Relaxed point defects in K3Ta4O12 (Im-3m)

Each is one defect in a periodic cell, named by the atoms that it adds and removes. Nearby atoms may have rearranged, and its site needn't be the most stable one. Unless it was free, the lattice is the bulk crystal's, which may come from another functional.

One O vacancy (K12O47Ta16), relaxed in r2SCAN:
75
Lattice="-7.9509 -7.9509 0 -7.9509 0 7.9509 15.9018 15.9018 -15.9018" pbc="T T T"
O 6.016 7.998 -13.906
Ta 13.921 13.938 -13.922
O 6.106 9.916 -11.979
O 9.796 9.916 -11.979
O 5.975 5.988 -11.93
K 3.959 7.928 -11.9
O 2.006 7.953 -9.952
O 5.941 7.954 -9.965
Ta 1.976 1.979 -9.898
O 3.975 5.983 -9.919
O 3.974 9.92 -9.93
Ta 5.975 9.93 -9.898
O 7.951 9.958 -9.92
O 5.977 11.922 -9.929
O 9.925 11.922 -9.929
Ta 9.939 13.906 -9.946
K 3.959 4.002 -7.974
K 3.99 7.936 -7.966
K 7.951 11.958 -7.962
O 2.006 5.95 -7.949
O 5.935 9.955 -7.947
Ta -1.976 -1.947 -5.972
O 0 1.987 -5.964
O -1.948 3.971 -5.984
O 1.948 3.971 -5.984
Ta 1.98 5.988 -5.971
O 3.974 5.972 -5.981
O 1.935 7.998 -5.955
O 4.023 9.946 -5.956
Ta -1.908 2.018 -5.933
Ta 1.908 2.018 -5.933
O 0 5.941 -5.938
O 5.935 7.955 -5.947
Ta 2.219 9.97 -5.932
O -1.948 1.967 -3.98
O 1.948 1.967 -3.98
K 0 3.999 -3.952
O 1.976 5.988 -3.979
K -3.959 -0.023 -3.949
K 0 7.925 -3.94
Ta -5.971 -5.971 -1.963
O -5.975 -3.979 -1.963
O -3.975 -1.968 -1.968
O -2.006 0.002 -2.001
O -3.974 1.969 -1.979
Ta -1.98 1.98 -1.963
O 0 2.013 -2.01
O -1.976 3.972 -1.963
O 0 5.946 -2.005
Ta -1.991 5.955 -1.996
Ta 1.991 5.955 -1.996
O 2.01 7.954 -2.014
O -6.016 -5.955 0.047
K -3.959 -3.949 -0.023
O -5.941 -2.014 0.003
O -2.006 -2.001 0.002
K -3.99 -0.015 -0.015
O -5.935 2.004 0.004
O -1.935 1.996 0.047
K 0 4.011 -0.026
O -2.01 5.937 0.003
O -9.796 -4.029 1.965
O -6.106 -4.029 1.965
O -7.951 -1.969 2.007
O -3.974 -1.979 1.969
Ta -5.975 -1.947 1.979
O -5.935 0.004 2.004
O -4.023 1.995 1.995
Ta -2.219 2.019 2.019
K -7.951 -3.947 4.004
O -9.925 -1.978 3.971
O -5.977 -1.978 3.971
K -7.951 -0.011 4.007
O -7.951 -2.007 5.944
Ta -9.939 -1.996 5.955
